Relaxed structures from a DFT study of B on Be's site next to a vacancy of Be in BeO (P63mc)

They can include metastable forms, forms that only their symmetry keeps from distorting, and reference structures, such as a clean host or a free molecule. Many lattices were held, and may come from another functional. Learned potentials proposed many of the starting structures, and made any amorphous part.

A supercell with the defect (1 B, 50 Be and 52 O atoms, charge +1, net moment 2 μB), relaxed in HSE06:
103
Lattice="2.6907 -9.321 0 -9.4176 2.3303 0 0 -4.6605 -8.7411" pbc="T T T"
Be -2.693 -12.434 -8.733
Be -1.358 -10.097 -8.732
Be -2.69 -7.767 -8.735
Be -0.011 -7.766 -8.725
Be -4.035 -5.442 -8.739
Be -1.347 -5.441 -8.738
Be -8.072 -3.12 -8.735
O 0.001 -12.429 -7.097
O -6.732 -10.1 -7.115
O -4.037 -10.101 -7.106
O -1.347 -10.103 -7.086
O 1.351 -10.094 -7.091
O -5.384 -7.771 -7.092
O -2.688 -7.772 -7.086
O 0.014 -7.773 -7.077
O -6.725 -5.449 -7.119
O -4.048 -5.446 -7.082
O -1.35 -5.433 -7.096
O -8.061 -3.113 -7.069
O -5.387 -3.116 -7.082
Be -2.692 -10.888 -6.563
Be -0.001 -10.876 -6.562
Be -6.728 -8.552 -6.571
Be -4.031 -8.548 -6.571
Be 1.364 -8.533 -6.587
Be -5.395 -6.215 -6.589
Be -2.692 -6.216 -6.555
Be -4.036 -3.886 -6.556
Be -1.353 -3.891 -6.562
Be -8.074 -1.567 -6.642
Be -1.338 -8.547 -6.549
Be 0.002 -6.202 -6.509
Be -6.723 -3.914 -6.525
O -8.084 -1.367 -4.971
O 0.018 -10.854 -4.907
O -6.729 -8.555 -4.909
O -1.328 -8.557 -4.9
O -4.045 -8.549 -4.908
O 1.47 -8.479 -4.871
O -5.474 -6.203 -4.866
O -2.732 -6.219 -4.904
O -0.098 -6.236 -4.913
O -6.604 -4.089 -4.897
O -4.012 -3.884 -4.904
O -1.355 -3.88 -4.907
O -5.391 -1.583 -4.905
Be -1.336 -10.105 -4.371
Be 1.358 -10.101 -4.36
Be -5.393 -7.797 -4.357
Be -2.675 -7.763 -4.372
Be 0.005 -7.706 -4.362
B -6.702 -5.423 -4.396
Be -4.028 -5.419 -4.364
Be -1.348 -5.442 -4.373
Be -5.38 -3.153 -4.376
Be -2.69 -3.102 -4.371
Be -0.08 -3.099 -4.341
Be -6.657 -0.769 -4.341
O -6.72 -5.445 -2.857
O 1.347 -10.098 -2.725
O -5.383 -7.781 -2.721
O -2.692 -7.774 -2.722
O -0.004 -7.773 -2.72
O -4.043 -5.442 -2.722
O -1.363 -5.439 -2.712
O -5.377 -3.117 -2.726
O -2.689 -3.107 -2.718
O -0.009 -3.107 -2.718
O -6.725 -0.783 -2.72
O -4.038 -0.787 -2.722
O -8.089 -3.111 -2.537
Be -1.354 -8.56 -2.184
Be 1.318 -8.56 -2.203
Be -4.027 -8.542 -2.18
Be -5.356 -6.241 -2.199
Be -2.698 -6.221 -2.183
Be -0.077 -6.249 -2.178
Be -6.67 -3.905 -2.216
Be -4.025 -3.885 -2.184
Be -1.358 -3.892 -2.17
Be -5.372 -1.564 -2.183
Be -2.696 -1.56 -2.18
Be -0.007 -1.552 -2.169
Be -8.081 -1.483 -2.173
O 1.35 -8.544 -0.566
O -5.393 -6.219 -0.558
O -6.729 -3.898 -0.57
O -1.348 -8.551 -0.535
O -2.696 -6.221 -0.535
O -0.008 -6.219 -0.533
O -4.036 -3.886 -0.538
O -1.347 -3.886 -0.526
O -8.076 -1.557 -0.54
O -5.381 -1.562 -0.541
O -2.691 -1.555 -0.534
O 0 -1.559 -0.53
O -6.729 0.773 -0.539
Be -0.004 -7.778 -0.003
Be -6.736 -5.449 -0.017
Be -4.034 -5.439 -0.016
Be 1.339 -5.443 -0.002
Be -5.375 -3.11 -0.01
Be -6.718 -0.777 -0.012

A supercell with the defect (1 B, 50 Be and 52 O atoms, charge +1, net moment 2 μB), relaxed in PBEsol:
103
Lattice="2.6907 -9.321 0 -9.4176 2.3303 0 0 -4.6605 -8.7411" pbc="T T T"
Be -2.692 -12.429 -8.731
Be -1.356 -10.094 -8.734
Be -2.69 -7.765 -8.736
Be -0.005 -7.764 -8.739
Be -4.036 -5.437 -8.739
Be -8.066 -3.109 -8.735
O 0.002 -12.425 -7.094
O -6.731 -10.099 -7.106
O -4.036 -10.099 -7.097
O -1.346 -10.099 -7.084
O 1.352 -10.092 -7.088
O -5.382 -7.767 -7.09
O -2.685 -7.767 -7.085
O 0.016 -7.771 -7.079
O -6.722 -5.445 -7.117
O -4.044 -5.442 -7.079
O -1.348 -5.431 -7.097
O -8.06 -3.111 -7.066
O -5.386 -3.113 -7.079
Be -2.695 -10.883 -6.557
Be 0.001 -10.873 -6.561
Be -6.724 -8.552 -6.565
Be -4.032 -8.548 -6.563
Be -1.339 -8.544 -6.557
Be 1.37 -8.536 -6.588
Be -5.393 -6.214 -6.586
Be -2.692 -6.214 -6.56
Be 0.007 -6.198 -6.563
Be -4.036 -3.881 -6.553
Be -1.349 -3.881 -6.559
Be -8.073 -1.56 -6.568
Be -6.721 -3.911 -6.524
O 0.017 -10.851 -4.905
O -6.727 -8.547 -4.908
O -4.035 -8.534 -4.906
O -1.319 -8.546 -4.902
O 1.468 -8.483 -4.871
O -0.136 -6.271 -4.941
O -5.467 -6.2 -4.867
O -2.721 -6.214 -4.905
O -6.618 -4.087 -4.897
O -4.015 -3.879 -4.901
O -1.352 -3.879 -4.905
O -5.391 -1.577 -4.904
O -8.084 -1.402 -4.944
Be -1.343 -10.112 -4.365
Be 1.362 -10.11 -4.355
Be -5.388 -7.798 -4.355
Be -2.679 -7.766 -4.364
B -6.699 -5.42 -4.389
Be -4.033 -5.412 -4.36
Be -1.37 -5.414 -4.354
Be -5.39 -3.141 -4.371
Be -2.687 -3.096 -4.367
Be 0.027 -7.752 -4.342
Be -0.029 -3.118 -4.347
Be -6.705 -0.791 -4.35
O -6.718 -5.442 -2.854
O 1.35 -10.095 -2.721
O -5.38 -7.775 -2.719
O -2.686 -7.768 -2.72
O 0.005 -7.768 -2.719
O -4.039 -5.437 -2.722
O -1.358 -5.433 -2.715
O -5.378 -3.11 -2.726
O -2.689 -3.102 -2.716
O -0.009 -3.1 -2.711
O -6.722 -0.776 -2.716
O -4.034 -0.779 -2.721
O -8.09 -3.098 -2.563
Be -1.35 -8.551 -2.179
Be 1.33 -8.555 -2.197
Be -4.028 -8.545 -2.18
Be -5.358 -6.233 -2.196
Be -2.694 -6.217 -2.178
Be -0.033 -6.219 -2.188
Be -6.709 -3.872 -2.23
Be -4.031 -3.88 -2.182
Be -1.352 -3.881 -2.172
Be -5.377 -1.557 -2.186
Be -2.694 -1.555 -2.179
Be 0 -1.554 -2.171
Be -8.078 -1.521 -2.194
O 1.353 -8.539 -0.562
O -5.39 -6.214 -0.556
O -6.726 -3.895 -0.561
O -1.346 -8.546 -0.532
O -2.695 -6.216 -0.532
O -0.009 -6.215 -0.525
O -4.035 -3.883 -0.535
O -1.346 -3.882 -0.525
O -8.074 -1.55 -0.529
O -5.378 -1.557 -0.54
O -2.689 -1.55 -0.531
O 0.003 -1.552 -0.526
O -6.726 0.78 -0.536
Be -0.001 -7.773 -0.002
Be -6.728 -5.444 -0.008
Be -4.038 -5.437 -0.007
Be 1.344 -5.439 -0.009
Be -5.375 -3.106 -0.01
Be -6.717 -0.772 -0.016
Be -1.345 -0.774 -0.005

A supercell with the defect (1 B, 50 Be and 52 O atoms, charge +1, net moment 2 μB), relaxed in RPBE:
103
Lattice="2.6907 -9.321 0 -9.4176 2.3303 0 0 -4.6605 -8.7411" pbc="T T T"
Be -2.691 -12.429 -8.731
Be -1.356 -10.094 -8.734
Be -2.69 -7.765 -8.736
Be -0.004 -7.765 -8.74
Be -4.035 -5.437 -8.739
Be -8.065 -3.11 -8.736
O 0.002 -12.425 -7.094
O -6.73 -10.1 -7.104
O -4.037 -10.1 -7.095
O -1.346 -10.099 -7.084
O 1.352 -10.092 -7.088
O -5.382 -7.768 -7.09
O -2.685 -7.768 -7.084
O 0.016 -7.77 -7.078
O -6.722 -5.445 -7.117
O -4.044 -5.442 -7.079
O -1.347 -5.431 -7.095
O -8.059 -3.112 -7.067
O -5.387 -3.113 -7.079
Be -2.694 -10.883 -6.556
Be 0.002 -10.872 -6.561
Be -6.724 -8.552 -6.565
Be -4.032 -8.548 -6.563
Be -1.339 -8.544 -6.557
Be 1.37 -8.537 -6.589
Be -5.392 -6.214 -6.586
Be -2.691 -6.214 -6.56
Be 0.01 -6.197 -6.565
Be -4.036 -3.881 -6.553
Be -1.349 -3.882 -6.559
Be -8.073 -1.565 -6.57
Be -6.722 -3.91 -6.523
O 0.017 -10.851 -4.905
O -6.727 -8.549 -4.907
O -4.035 -8.537 -4.905
O -1.317 -8.543 -4.902
O 1.464 -8.484 -4.872
O -0.123 -6.262 -4.936
O -5.464 -6.199 -4.868
O -2.718 -6.214 -4.905
O -6.629 -4.077 -4.894
O -4.016 -3.879 -4.901
O -1.352 -3.879 -4.905
O -5.39 -1.576 -4.904
O -8.085 -1.42 -4.938
Be -1.342 -10.111 -4.365
Be 1.363 -10.111 -4.355
Be -5.388 -7.798 -4.355
Be -2.679 -7.767 -4.364
B -6.7 -5.415 -4.389
Be -4.032 -5.412 -4.36
Be -1.37 -5.412 -4.353
Be -5.392 -3.141 -4.372
Be -2.688 -3.095 -4.367
Be 0.029 -7.752 -4.341
Be -0.031 -3.119 -4.347
Be -6.703 -0.793 -4.349
O -6.719 -5.441 -2.85
O 1.35 -10.095 -2.721
O -5.38 -7.774 -2.719
O -2.686 -7.768 -2.72
O 0.005 -7.768 -2.719
O -4.039 -5.437 -2.722
O -1.358 -5.432 -2.715
O -5.378 -3.11 -2.726
O -2.69 -3.102 -2.716
O -0.009 -3.101 -2.712
O -6.723 -0.776 -2.716
O -4.034 -0.778 -2.721
O -8.09 -3.097 -2.579
Be -1.35 -8.551 -2.179
Be 1.33 -8.555 -2.196
Be -4.027 -8.545 -2.181
Be -5.357 -6.232 -2.196
Be -2.694 -6.217 -2.178
Be -0.035 -6.219 -2.189
Be -6.708 -3.872 -2.231
Be -4.031 -3.88 -2.182
Be -1.352 -3.88 -2.172
Be -5.377 -1.557 -2.186
Be -2.694 -1.555 -2.179
Be 0 -1.553 -2.171
Be -8.078 -1.519 -2.196
O 1.354 -8.539 -0.561
O -5.39 -6.214 -0.555
O -6.726 -3.894 -0.563
O -1.345 -8.546 -0.532
O -2.695 -6.216 -0.531
O -0.007 -6.215 -0.528
O -4.035 -3.883 -0.534
O -1.346 -3.882 -0.525
O -8.074 -1.551 -0.532
O -5.378 -1.557 -0.539
O -2.689 -1.55 -0.531
O 0.003 -1.552 -0.526
O -6.726 0.78 -0.536
Be 0 -7.773 -0.003
Be -6.728 -5.443 -0.008
Be -4.037 -5.437 -0.006
Be 1.345 -5.439 -0.009
Be -5.376 -3.106 -0.01
Be -6.717 -0.773 -0.017
Be -1.344 -0.774 -0.004

A supercell with the defect (1 B, 50 Be and 52 O atoms, charge +1, net moment 2 μB), relaxed in r2SCAN:
103
Lattice="2.6907 -9.321 0 -9.4176 2.3303 0 0 -4.6605 -8.7411" pbc="T T T"
Be -2.691 -12.43 -8.73
Be -1.354 -10.095 -8.732
Be -2.69 -7.765 -8.735
Be -0.004 -7.767 -8.739
Be -4.035 -5.438 -8.74
Be -8.065 -3.112 -8.74
O 0.004 -12.426 -7.093
O -6.729 -10.1 -7.106
O -4.037 -10.101 -7.096
O -1.345 -10.099 -7.083
O 1.352 -10.092 -7.088
O -5.382 -7.769 -7.09
O -2.685 -7.769 -7.083
O 0.016 -7.77 -7.078
O -6.722 -5.448 -7.118
O -4.044 -5.443 -7.079
O -1.346 -5.432 -7.095
O -8.059 -3.113 -7.067
O -5.384 -3.114 -7.079
Be -2.693 -10.884 -6.557
Be 0.002 -10.872 -6.561
Be -6.725 -8.552 -6.566
Be -4.032 -8.548 -6.563
Be -1.338 -8.546 -6.555
Be 1.37 -8.536 -6.593
Be -5.393 -6.215 -6.59
Be -2.693 -6.215 -6.559
Be 0.012 -6.198 -6.571
Be -4.034 -3.882 -6.553
Be -1.348 -3.883 -6.56
Be -8.072 -1.567 -6.589
Be -6.718 -3.914 -6.523
O 0.018 -10.851 -4.903
O -6.727 -8.55 -4.905
O -4.037 -8.54 -4.904
O -1.317 -8.543 -4.899
O 1.468 -8.48 -4.87
O -0.131 -6.264 -4.934
O -5.468 -6.201 -4.865
O -2.719 -6.214 -4.903
O -6.61 -4.089 -4.901
O -4.012 -3.88 -4.9
O -1.351 -3.879 -4.902
O -5.389 -1.577 -4.902
O -8.086 -1.404 -4.943
Be -1.339 -10.109 -4.365
Be 1.364 -10.111 -4.355
Be -5.389 -7.798 -4.354
Be -2.68 -7.765 -4.364
B -6.697 -5.418 -4.391
Be -4.03 -5.413 -4.36
Be -5.389 -3.145 -4.372
Be -2.69 -3.096 -4.366
Be 0.028 -7.754 -4.337
Be -1.376 -5.409 -4.349
Be -0.044 -3.112 -4.342
Be -6.69 -0.788 -4.343
O -6.718 -5.44 -2.856
O 1.349 -10.094 -2.721
O -5.38 -7.775 -2.718
O -2.687 -7.768 -2.719
O 0.004 -7.768 -2.718
O -4.038 -5.438 -2.721
O -1.359 -5.433 -2.713
O -5.379 -3.111 -2.726
O -2.69 -3.103 -2.715
O -0.01 -3.1 -2.712
O -6.723 -0.777 -2.716
O -4.035 -0.779 -2.72
O -8.094 -3.097 -2.576
Be -1.352 -8.553 -2.178
Be 1.327 -8.556 -2.196
Be -4.027 -8.544 -2.179
Be -5.354 -6.234 -2.197
Be -2.694 -6.218 -2.176
Be -0.04 -6.222 -2.184
Be -6.704 -3.873 -2.232
Be -4.031 -3.88 -2.181
Be -1.353 -3.881 -2.169
Be -5.376 -1.559 -2.184
Be -2.695 -1.556 -2.178
Be -0.001 -1.552 -2.17
Be -8.08 -1.514 -2.191
O 1.353 -8.54 -0.561
O -5.39 -6.214 -0.556
O -6.728 -3.895 -0.566
O -1.345 -8.547 -0.532
O -2.694 -6.216 -0.531
O -0.008 -6.215 -0.528
O -4.035 -3.884 -0.535
O -1.346 -3.882 -0.524
O -8.074 -1.551 -0.534
O -5.378 -1.558 -0.54
O -2.689 -1.551 -0.531
O 0.003 -1.553 -0.526
O -6.726 0.778 -0.536
Be -0.001 -7.772 -0.002
Be -6.729 -5.442 -0.012
Be -4.036 -5.436 -0.007
Be 1.343 -5.44 -0.01
Be -5.376 -3.108 -0.011
Be -6.718 -0.775 -0.016
Be -1.345 -0.775 -0.004
